Relaxed crystal structures

Sr16Sc31SbO64 (Cm), relaxed in r2SCAN:
{"group": "Cm", "cell": {"a": 20.924, "b": 12.781, "c": 14.889, "beta": 134.56}, "sites": [["Sr", "2a", 0, 0, 0], ["Sr", "2a", 0.1378, 0, 0.4988], ["Sr", "2a", 0.4961, 0, 0.9945], ["Sr", "2a", 0.6384, 0, 0.501], ["Sr", "4b", 0.001, 0.2498, 0.0007], ["Sr", "4b", 0.1385, 0.2497, 0.5012], ["Sr", "4b", 0.2498, 0.1245, 0.9999], ["Sr", "4b", 0.2497, 0.3734, 0.9999], ["Sr", "4b", 0.3881, 0.1247, 0.4986], ["Sr", "4b", 0.3885, 0.3733, 0.4986], ["Sc", "2a", 0.0365, 0, 0.8198], ["Sc", "2a", 0.101, 0, 0.6784], ["Sc", "2a", 0.2164, 0, 0.1793], ["Sc", "2a", 0.4221, 0, 0.3197], ["Sc", "2a", 0.5319, 0, 0.8127], ["Sc", "2a", 0.6017, 0, 0.6793], ["Sc", "2a", 0.9208, 0, 0.3185], ["Sc", "4b", 0.0361, 0.25, 0.8197], ["Sc", "4b", 0.1017, 0.2503, 0.6804], ["Sc", "4b", 0.1713, 0.1246, 0.3194], ["Sc", "4b", 0.1717, 0.3744, 0.3235], ["Sc", "4b", 0.2207, 0.2448, 0.1823], ["Sc", "4b", 0.2864, 0.1251, 0.82], ["Sc", "4b", 0.2871, 0.3751, 0.8209], ["Sc", "4b", 0.3499, 0.1259, 0.6775], ["Sc", "4b", 0.3516, 0.3753, 0.6793], ["Sc", "4b", 0.4252, 0.2475, 0.323], ["Sc", "4b", 0.4662, 0.1242, 0.1784], ["Sc", "4b", 0.4659, 0.3744, 0.1789], ["Sb", "2a", 0.7158, 0, 0.1767], ["O", "2a", 0.0682, 0, 0.249], ["O", "2a", 0.1611, 0, 0.9986], ["O", "2a", 0.2392, 0, 0.8536], ["O", "2a", 0.2522, 0, 0.3544], ["O", "2a", 0.3186, 0, 0.7494], ["O", "2a", 0.3849, 0, 0.1436], ["O", "2a", 0.3958, 0, 0.6421], ["O", "2a", 0.4769, 0, 0.5002], ["O", "2a", 0.5687, 0, 0.2482], ["O", "2a", 0.6556, 0, 0.9909], ["O", "2a", 0.7402, 0, 0.8553], ["O", "2a", 0.7511, 0, 0.3611], ["O", "2a", 0.8193, 0, 0.7502], ["O", "2a", 0.883, 0, 0.1446], ["O", "2a", 0.8978, 0, 0.6448], ["O", "2a", 0.974, 0, 0.4968], ["O", "4b", 0.0029, 0.1232, 0.354], ["O", "4b", 0.0049, 0.378, 0.3543], ["O", "4b", 0.0681, 0.3751, 0.7488], ["O", "4b", 0.0685, 0.1249, 0.7492], ["O", "4b", 0.0688, 0.2502, 0.2484], ["O", "4b", 0.1352, 0.124, 0.1454], ["O", "4b", 0.1364, 0.3791, 0.1443], ["O", "4b", 0.148, 0.1247, 0.6455], ["O", "4b", 0.149, 0.3752, 0.6468], ["O", "4b", 0.161, 0.2497, 0.9993], ["O", "4b", 0.2252, 0.1254, 0.4989], ["O", "4b", 0.2256, 0.3741, 0.5007], ["O", "4b", 0.2404, 0.2501, 0.8552], ["O", "4b", 0.2512, 0.2501, 0.3529], ["O", "4b", 0.3183, 0.2499, 0.7489], ["O", "4b", 0.319, 0.1197, 0.2496], ["O", "4b", 0.3251, 0.3472, 0.2543], ["O", "4b", 0.3872, 0.2487, 0.1453], ["O", "4b", 0.3975, 0.2503, 0.6442], ["O", "4b", 0.4118, 0.1252, 0.9982], ["O", "4b", 0.4123, 0.3749, 0.9999], ["O", "4b", 0.4787, 0.248, 0.5028], ["O", "4b", 0.4882, 0.1252, 0.8518], ["O", "4b", 0.4894, 0.3748, 0.8536]]}

Sr15Sc32SnO64 (Fmm2), relaxed in r2SCAN:
{"group": "Fmm2", "cell": {"a": 12.728, "b": 21.23, "c": 20.915}, "sites": [["Sr", "4a", 0, 0, 0], ["Sr", "8b", 0.25, 0.25, 0.1113], ["Sr", "8c", 0, 0.2483, 0.1123], ["Sr", "8d", 0.1244, 0, 0.7494], ["Sr", "8d", 0.1255, 0, 0.2501], ["Sr", "8d", 0.2463, 0, 0.4977], ["Sr", "16e", 0.1247, 0.2492, 0.3614], ["Sc", "8c", 0, 0.086, 0.3783], ["Sc", "8c", 0, 0.0896, 0.8734], ["Sc", "8c", 0, 0.1586, 0.2395], ["Sc", "8c", 0, 0.1612, 0.7393], ["Sc", "16e", 0.125, 0.0895, 0.1229], ["Sc", "16e", 0.1247, 0.1606, 0.9878], ["Sc", "16e", 0.1257, 0.0931, 0.6248], ["Sc", "16e", 0.1262, 0.1605, 0.4877], ["Sc", "16e", 0.2487, 0.0903, 0.8723], ["Sc", "16e", 0.2485, 0.1606, 0.2385], ["Sn", "4a", 0, 0, 0.52], ["O", "4a", 0, 0, 0.3363], ["O", "4a", 0, 0, 0.8376], ["O", "8b", 0.25, 0.25, 0.2736], ["O", "8c", 0, 0.0722, 0.1867], ["O", "8c", 0, 0.0741, 0.6874], ["O", "8c", 0, 0.1236, 0.5565], ["O", "8c", 0, 0.1248, 0.0559], ["O", "8c", 0, 0.1764, 0.425], ["O", "8c", 0, 0.1776, 0.9242], ["O", "8c", 0, 0.249, 0.2733], ["O", "8d", 0.1204, 0, 0.5895], ["O", "8d", 0.1274, 0, 0.0871], ["O", "8d", 0.2486, 0, 0.8375], ["O", "16e", 0.1244, 0.073, 0.9371], ["O", "16e", 0.1239, 0.1258, 0.8054], ["O", "16e", 0.125, 0.1766, 0.1744], ["O", "16e", 0.1251, 0.1781, 0.6743], ["O", "16e", 0.1245, 0.25, 0.0239], ["O", "16e", 0.1265, 0.125, 0.305], ["O", "16e", 0.1306, 0.0752, 0.4355], ["O", "16e", 0.2483, 0.1783, 0.9242], ["O", "16e", 0.2491, 0.0729, 0.6868], ["O", "16e", 0.2491, 0.1255, 0.5562]]}

Sr15MgSc32O64 (Fmm2), relaxed in r2SCAN:
{"group": "Fmm2", "cell": {"a": 12.689, "b": 21.157, "c": 20.847}, "sites": [["Sr", "4a", 0, 0, 0], ["Sr", "8b", 0.25, 0.25, 0.1119], ["Sr", "8c", 0, 0.2497, 0.1119], ["Sr", "8d", 0.1254, 0, 0.2494], ["Sr", "8d", 0.125, 0, 0.7512], ["Sr", "8d", 0.2474, 0, 0.4989], ["Sr", "16e", 0.125, 0.2495, 0.3616], ["Mg", "4a", 0, 0, 0.5104], ["Sc", "8c", 0, 0.0865, 0.3769], ["Sc", "8c", 0, 0.0899, 0.8736], ["Sc", "8c", 0, 0.1593, 0.2393], ["Sc", "8c", 0, 0.1601, 0.7379], ["Sc", "16e", 0.1237, 0.0892, 0.6221], ["Sc", "16e", 0.124, 0.1601, 0.4888], ["Sc", "16e", 0.1253, 0.0897, 0.123], ["Sc", "16e", 0.1253, 0.1603, 0.9882], ["Sc", "16e", 0.2489, 0.0897, 0.3736], ["Sc", "16e", 0.2497, 0.1599, 0.7382], ["O", "4a", 0, 0, 0.3356], ["O", "4a", 0, 0, 0.8386], ["O", "8b", 0.25, 0.25, 0.273], ["O", "8c", 0, 0.0717, 0.6866], ["O", "8c", 0, 0.0725, 0.1871], ["O", "8c", 0, 0.1248, 0.0557], ["O", "8c", 0, 0.1276, 0.5569], ["O", "8c", 0, 0.1769, 0.4244], ["O", "8c", 0, 0.1776, 0.9242], ["O", "8c", 0, 0.25, 0.2733], ["O", "8d", 0.1127, 0, 0.5789], ["O", "8d", 0.1265, 0, 0.0879], ["O", "8d", 0.2491, 0, 0.3388], ["O", "16e", 0.1219, 0.0708, 0.44], ["O", "16e", 0.1245, 0.1766, 0.6738], ["O", "16e", 0.1252, 0.0729, 0.9371], ["O", "16e", 0.1253, 0.1245, 0.8056], ["O", "16e", 0.1253, 0.1767, 0.1747], ["O", "16e", 0.1252, 0.2498, 0.0236], ["O", "16e", 0.1264, 0.1245, 0.3061], ["O", "16e", 0.2479, 0.0718, 0.6859], ["O", "16e", 0.2488, 0.1768, 0.4244], ["O", "16e", 0.2497, 0.1249, 0.5559]]}

Sr16LaSc31O64 (Cm), relaxed in r2SCAN:
{"group": "Cm", "cell": {"a": 20.982, "b": 12.769, "c": 14.92, "beta": 134.54}, "sites": [["Sr", "2a", 0, 0, 0], ["Sr", "2a", 0.1394, 0, 0.4914], ["Sr", "2a", 0.4984, 0, 0.9955], ["Sr", "2a", 0.6386, 0, 0.4966], ["Sr", "4b", 0.138, 0.2514, 0.4943], ["Sr", "4b", 0.249, 0.1258, 0.996], ["Sr", "4b", 0.2487, 0.3749, 0.9966], ["Sr", "4b", 0.3795, 0.3721, 0.4914], ["Sr", "4b", 0.3883, 0.125, 0.4966], ["Sr", "4b", 0.4996, 0.2502, 0.9964], ["La", "2a", 0.0896, 0, 0.6599], ["Sc", "2a", 0.0358, 0, 0.8227], ["Sc", "2a", 0.2163, 0, 0.1767], ["Sc", "2a", 0.4217, 0, 0.3177], ["Sc", "2a", 0.5358, 0, 0.8168], ["Sc", "2a", 0.6014, 0, 0.6768], ["Sc", "2a", 0.7134, 0, 0.1735], ["Sc", "2a", 0.9149, 0, 0.3064], ["Sc", "4b", 0.0365, 0.2504, 0.8177], ["Sc", "4b", 0.1026, 0.2563, 0.6774], ["Sc", "4b", 0.1687, 0.3752, 0.3141], ["Sc", "4b", 0.1717, 0.1251, 0.3163], ["Sc", "4b", 0.2153, 0.2503, 0.1747], ["Sc", "4b", 0.2885, 0.1266, 0.8184], ["Sc", "4b", 0.2875, 0.3757, 0.8188], ["Sc", "4b", 0.3514, 0.3747, 0.6776], ["Sc", "4b", 0.3516, 0.1248, 0.6765], ["Sc", "4b", 0.4215, 0.2508, 0.318], ["Sc", "4b", 0.4648, 0.125, 0.1755], ["Sc", "4b", 0.4654, 0.3744, 0.1757], ["O", "2a", 0.0691, 0, 0.2479], ["O", "2a", 0.1627, 0, 0.9975], ["O", "2a", 0.2465, 0, 0.8555], ["O", "2a", 0.2525, 0, 0.3509], ["O", "2a", 0.3197, 0, 0.7465], ["O", "2a", 0.3849, 0, 0.1426], ["O", "2a", 0.3978, 0, 0.6413], ["O", "2a", 0.4761, 0, 0.4972], ["O", "2a", 0.5679, 0, 0.247], ["O", "2a", 0.6604, 0, 0.9954], ["O", "2a", 0.74, 0, 0.8515], ["O", "2a", 0.7483, 0, 0.3471], ["O", "2a", 0.8191, 0, 0.7471], ["O", "2a", 0.8837, 0, 0.1377], ["O", "2a", 0.9, 0, 0.644], ["O", "2a", 0.9485, 0, 0.4673], ["O", "4b", 0.0009, 0.1233, 0.3503], ["O", "4b", 0.0018, 0.3748, 0.3513], ["O", "4b", 0.0684, 0.25, 0.2472], ["O", "4b", 0.0692, 0.3768, 0.7464], ["O", "4b", 0.07, 0.1356, 0.7541], ["O", "4b", 0.1338, 0.3749, 0.141], ["O", "4b", 0.1351, 0.1241, 0.1421], ["O", "4b", 0.1486, 0.3771, 0.6423], ["O", "4b", 0.154, 0.137, 0.6417], ["O", "4b", 0.1608, 0.25, 0.9966], ["O", "4b", 0.2266, 0.1255, 0.496], ["O", "4b", 0.2275, 0.3758, 0.4965], ["O", "4b", 0.2406, 0.2517, 0.8525], ["O", "4b", 0.2504, 0.2498, 0.3487], ["O", "4b", 0.3143, 0.3725, 0.238], ["O", "4b", 0.3191, 0.1252, 0.2479], ["O", "4b", 0.3217, 0.2522, 0.7496], ["O", "4b", 0.3854, 0.25, 0.1429], ["O", "4b", 0.3978, 0.2495, 0.6433], ["O", "4b", 0.4121, 0.3749, 0.9975], ["O", "4b", 0.4132, 0.1263, 0.9984], ["O", "4b", 0.4763, 0.2533, 0.4985], ["O", "4b", 0.4889, 0.1236, 0.8507], ["O", "4b", 0.4895, 0.3758, 0.8528]]}

BaSr15Sc32O64 (Fmm2), relaxed in r2SCAN:
{"group": "Fmm2", "cell": {"a": 12.736, "b": 21.244, "c": 20.919}, "sites": [["Ba", "4a", 0, 0, 0], ["Sr", "4a", 0, 0, 0.5001], ["Sr", "8b", 0.25, 0.25, 0.1115], ["Sr", "8c", 0, 0.2498, 0.1114], ["Sr", "8d", 0.125, 0, 0.2492], ["Sr", "8d", 0.1249, 0, 0.7503], ["Sr", "8d", 0.2492, 0, 0.5004], ["Sr", "16e", 0.1249, 0.2498, 0.3615], ["Sc", "8c", 0, 0.0895, 0.3732], ["Sc", "8c", 0, 0.0908, 0.8723], ["Sc", "8c", 0, 0.1605, 0.2385], ["Sc", "8c", 0, 0.1606, 0.7378], ["Sc", "16e", 0.1248, 0.0897, 0.6235], ["Sc", "16e", 0.1248, 0.1602, 0.4881], ["Sc", "16e", 0.1258, 0.0906, 0.1242], ["Sc", "16e", 0.1257, 0.1609, 0.9879], ["Sc", "16e", 0.249, 0.0899, 0.373], ["Sc", "16e", 0.2495, 0.1606, 0.7383], ["O", "4a", 0, 0, 0.3376], ["O", "4a", 0, 0, 0.839], ["O", "8b", 0.25, 0.25, 0.2738], ["O", "8c", 0, 0.0735, 0.1875], ["O", "8c", 0, 0.0728, 0.6872], ["O", "8c", 0, 0.1249, 0.5558], ["O", "8c", 0, 0.1258, 0.0562], ["O", "8c", 0, 0.177, 0.4244], ["O", "8c", 0, 0.1775, 0.9244], ["O", "8c", 0, 0.2499, 0.7735], ["O", "8d", 0.1247, 0, 0.588], ["O", "8d", 0.1296, 0, 0.0926], ["O", "8d", 0.2494, 0, 0.3376], ["O", "16e", 0.1244, 0.1254, 0.8054], ["O", "16e", 0.1248, 0.0726, 0.4373], ["O", "16e", 0.1246, 0.1254, 0.3058], ["O", "16e", 0.1249, 0.1774, 0.6741], ["O", "16e", 0.1254, 0.1776, 0.1747], ["O", "16e", 0.1251, 0.2498, 0.5235], ["O", "16e", 0.1276, 0.0747, 0.9356], ["O", "16e", 0.249, 0.0734, 0.6879], ["O", "16e", 0.2489, 0.1777, 0.4242], ["O", "16e", 0.2498, 0.125, 0.0558]]}

Sr16YSc31O64 (Cm), relaxed in r2SCAN:
{"group": "Cm", "cell": {"a": 20.942, "b": 12.742, "c": 14.902, "beta": 134.57}, "sites": [["Sr", "2a", 0, 0, 0], ["Sr", "2a", 0.1388, 0, 0.4956], ["Sr", "2a", 0.4993, 0, 0.9974], ["Sr", "2a", 0.6385, 0, 0.4979], ["Sr", "4b", 0, 0.2498, 0.9979], ["Sr", "4b", 0.1383, 0.2505, 0.4969], ["Sr", "4b", 0.2495, 0.375, 0.998], ["Sr", "4b", 0.2501, 0.1255, 0.9987], ["Sr", "4b", 0.3845, 0.3737, 0.4953], ["Sr", "4b", 0.3883, 0.1249, 0.4979], ["Y", "2a", 0.0974, 0, 0.6739], ["Sc", "2a", 0.0359, 0, 0.8217], ["Sc", "2a", 0.2163, 0, 0.1776], ["Sc", "2a", 0.4221, 0, 0.3189], ["Sc", "2a", 0.5364, 0, 0.8184], ["Sc", "2a", 0.6014, 0, 0.6777], ["Sc", "2a", 0.715, 0, 0.1761], ["Sc", "2a", 0.919, 0, 0.3142], ["Sc", "4b", 0.0367, 0.25, 0.8185], ["Sc", "4b", 0.1019, 0.2534, 0.6775], ["Sc", "4b", 0.1707, 0.3751, 0.3172], ["Sc", "4b", 0.1719, 0.1251, 0.3181], ["Sc", "4b", 0.2159, 0.2502, 0.1767], ["Sc", "4b", 0.2873, 0.3754, 0.8194], ["Sc", "4b", 0.288, 0.1261, 0.8194], ["Sc", "4b", 0.3513, 0.3748, 0.6779], ["Sc", "4b", 0.3516, 0.1249, 0.6776], ["Sc", "4b", 0.422, 0.2503, 0.319], ["Sc", "4b", 0.4659, 0.125, 0.1773], ["Sc", "4b", 0.4659, 0.3748, 0.1773], ["O", "2a", 0.0691, 0, 0.2483], ["O", "2a", 0.1624, 0, 0.9982], ["O", "2a", 0.2446, 0, 0.8565], ["O", "2a", 0.2527, 0, 0.3522], ["O", "2a", 0.3196, 0, 0.7481], ["O", "2a", 0.3856, 0, 0.144], ["O", "2a", 0.3982, 0, 0.6431], ["O", "2a", 0.4762, 0, 0.4982], ["O", "2a", 0.5688, 0, 0.2482], ["O", "2a", 0.6613, 0, 0.9973], ["O", "2a", 0.74, 0, 0.8526], ["O", "2a", 0.751, 0, 0.3506], ["O", "2a", 0.819, 0, 0.7482], ["O", "2a", 0.8848, 0, 0.1415], ["O", "2a", 0.8989, 0, 0.6444], ["O", "2a", 0.9641, 0, 0.485], ["O", "4b", 0.002, 0.1244, 0.3518], ["O", "4b", 0.0025, 0.3749, 0.3526], ["O", "4b", 0.0687, 0.1298, 0.7508], ["O", "4b", 0.069, 0.25, 0.2483], ["O", "4b", 0.0692, 0.3758, 0.7477], ["O", "4b", 0.1354, 0.1246, 0.1435], ["O", "4b", 0.1348, 0.3749, 0.1429], ["O", "4b", 0.1485, 0.3761, 0.6435], ["O", "4b", 0.1508, 0.131, 0.6428], ["O", "4b", 0.1614, 0.25, 0.9978], ["O", "4b", 0.2266, 0.1251, 0.4976], ["O", "4b", 0.2268, 0.3753, 0.4978], ["O", "4b", 0.2402, 0.2508, 0.853], ["O", "4b", 0.2518, 0.2499, 0.3513], ["O", "4b", 0.317, 0.3739, 0.2442], ["O", "4b", 0.3191, 0.125, 0.2482], ["O", "4b", 0.3203, 0.251, 0.7493], ["O", "4b", 0.3856, 0.2499, 0.1438], ["O", "4b", 0.3981, 0.2498, 0.644], ["O", "4b", 0.412, 0.3749, 0.9983], ["O", "4b", 0.4128, 0.1258, 0.9989], ["O", "4b", 0.4761, 0.2509, 0.4985], ["O", "4b", 0.4895, 0.1244, 0.8521], ["O", "4b", 0.4896, 0.3753, 0.8533]]}

Sr16Sc31InO64 (Cm), relaxed in r2SCAN:
{"group": "Cm", "cell": {"a": 20.912, "b": 12.729, "c": 14.891, "beta": 134.59}, "sites": [["Sr", "2a", 0, 0, 0], ["Sr", "2a", 0.1387, 0, 0.5004], ["Sr", "2a", 0.5001, 0, 0.0008], ["Sr", "2a", 0.6388, 0, 0.5009], ["Sr", "4b", 0.0002, 0.2501, 0.0003], ["Sr", "4b", 0.1383, 0.2497, 0.4989], ["Sr", "4b", 0.2499, 0.125, 0.0002], ["Sr", "4b", 0.25, 0.3747, 0.0002], ["Sr", "4b", 0.3875, 0.1256, 0.4999], ["Sr", "4b", 0.3885, 0.375, 0.5002], ["Sc", "2a", 0.037, 0, 0.8207], ["Sc", "2a", 0.1015, 0, 0.6797], ["Sc", "2a", 0.2161, 0, 0.1793], ["Sc", "2a", 0.4211, 0, 0.3188], ["Sc", "2a", 0.5369, 0, 0.8215], ["Sc", "2a", 0.7164, 0, 0.1796], ["Sc", "2a", 0.9221, 0, 0.3208], ["Sc", "4b", 0.037, 0.2497, 0.8209], ["Sc", "4b", 0.1018, 0.2492, 0.6792], ["Sc", "4b", 0.1719, 0.1249, 0.3204], ["Sc", "4b", 0.1722, 0.3751, 0.3208], ["Sc", "4b", 0.2164, 0.25, 0.1796], ["Sc", "4b", 0.2871, 0.1247, 0.8211], ["Sc", "4b", 0.288, 0.3736, 0.8211], ["Sc", "4b", 0.3518, 0.125, 0.6801], ["Sc", "4b", 0.3516, 0.3752, 0.6795], ["Sc", "4b", 0.4221, 0.2498, 0.3209], ["Sc", "4b", 0.4664, 0.1251, 0.1796], ["Sc", "4b", 0.4663, 0.375, 0.1797], ["In", "2a", 0.6003, 0, 0.6785], ["O", "2a", 0.0692, 0, 0.2503], ["O", "2a", 0.1619, 0, 0.0001], ["O", "2a", 0.2402, 0, 0.8549], ["O", "2a", 0.2526, 0, 0.3543], ["O", "2a", 0.3193, 0, 0.7503], ["O", "2a", 0.3854, 0, 0.1451], ["O", "2a", 0.3989, 0, 0.6462], ["O", "2a", 0.4722, 0, 0.4957], ["O", "2a", 0.5692, 0, 0.25], ["O", "2a", 0.6622, 0, 0.0002], ["O", "2a", 0.7405, 0, 0.8554], ["O", "2a", 0.753, 0, 0.3546], ["O", "2a", 0.8197, 0, 0.7506], ["O", "2a", 0.8855, 0, 0.1457], ["O", "2a", 0.8985, 0, 0.6456], ["O", "2a", 0.9764, 0, 0.5002], ["O", "4b", 0.0028, 0.125, 0.3546], ["O", "4b", 0.0025, 0.3752, 0.3541], ["O", "4b", 0.0693, 0.1244, 0.7502], ["O", "4b", 0.0692, 0.2499, 0.2504], ["O", "4b", 0.0688, 0.3718, 0.7518], ["O", "4b", 0.1355, 0.125, 0.1457], ["O", "4b", 0.1356, 0.3751, 0.1458], ["O", "4b", 0.1486, 0.1245, 0.6457], ["O", "4b", 0.1504, 0.3705, 0.6442], ["O", "4b", 0.162, 0.2498, 0.0004], ["O", "4b", 0.227, 0.1247, 0.5003], ["O", "4b", 0.2266, 0.3751, 0.5001], ["O", "4b", 0.2403, 0.2497, 0.855], ["O", "4b", 0.2527, 0.25, 0.3545], ["O", "4b", 0.3187, 0.1252, 0.2492], ["O", "4b", 0.3193, 0.375, 0.2503], ["O", "4b", 0.32, 0.2498, 0.7513], ["O", "4b", 0.3856, 0.2501, 0.1458], ["O", "4b", 0.3984, 0.2502, 0.646], ["O", "4b", 0.4121, 0.1251, 0.0003], ["O", "4b", 0.4122, 0.375, 0.0004], ["O", "4b", 0.4764, 0.2496, 0.5002], ["O", "4b", 0.4901, 0.1248, 0.8551], ["O", "4b", 0.49, 0.3752, 0.8547]]}

Sr15CaSc32O64 (Fmm2), relaxed in r2SCAN:
{"group": "Fmm2", "cell": {"a": 12.702, "b": 21.172, "c": 20.874}, "sites": [["Sr", "4a", 0, 0, 0], ["Sr", "8b", 0.25, 0.25, 0.1116], ["Sr", "8c", 0, 0.2499, 0.1116], ["Sr", "8d", 0.1252, 0, 0.2497], ["Sr", "8d", 0.125, 0, 0.7506], ["Sr", "8d", 0.249, 0, 0.4996], ["Sr", "16e", 0.125, 0.2498, 0.3616], ["Ca", "4a", 0, 0, 0.501], ["Sc", "8c", 0, 0.0885, 0.3745], ["Sc", "8c", 0, 0.0898, 0.8734], ["Sc", "8c", 0, 0.16, 0.2386], ["Sc", "8c", 0, 0.1602, 0.738], ["Sc", "16e", 0.1243, 0.0892, 0.6227], ["Sc", "16e", 0.1244, 0.16, 0.4885], ["Sc", "16e", 0.1252, 0.0897, 0.1232], ["Sc", "16e", 0.1252, 0.1603, 0.9882], ["Sc", "16e", 0.2494, 0.0896, 0.3735], ["Sc", "16e", 0.2497, 0.1601, 0.7382], ["O", "4a", 0, 0, 0.3369], ["O", "4a", 0, 0, 0.8383], ["O", "8b", 0.25, 0.25, 0.2733], ["O", "8c", 0, 0.0722, 0.687], ["O", "8c", 0, 0.0727, 0.1872], ["O", "8c", 0, 0.125, 0.0557], ["O", "8c", 0, 0.1258, 0.5561], ["O", "8c", 0, 0.1771, 0.4243], ["O", "8c", 0, 0.1774, 0.9243], ["O", "8c", 0, 0.25, 0.2735], ["O", "8d", 0.1198, 0, 0.5841], ["O", "8d", 0.1255, 0, 0.088], ["O", "8d", 0.2495, 0, 0.3383], ["O", "16e", 0.1229, 0.0714, 0.4386], ["O", "16e", 0.1251, 0.0728, 0.9372], ["O", "16e", 0.1253, 0.1247, 0.8058], ["O", "16e", 0.1251, 0.1771, 0.1745], ["O", "16e", 0.1247, 0.177, 0.6741], ["O", "16e", 0.1251, 0.25, 0.0235], ["O", "16e", 0.1255, 0.1247, 0.306], ["O", "16e", 0.2491, 0.0723, 0.6866], ["O", "16e", 0.2492, 0.1769, 0.4244], ["O", "16e", 0.25, 0.1249, 0.0558]]}
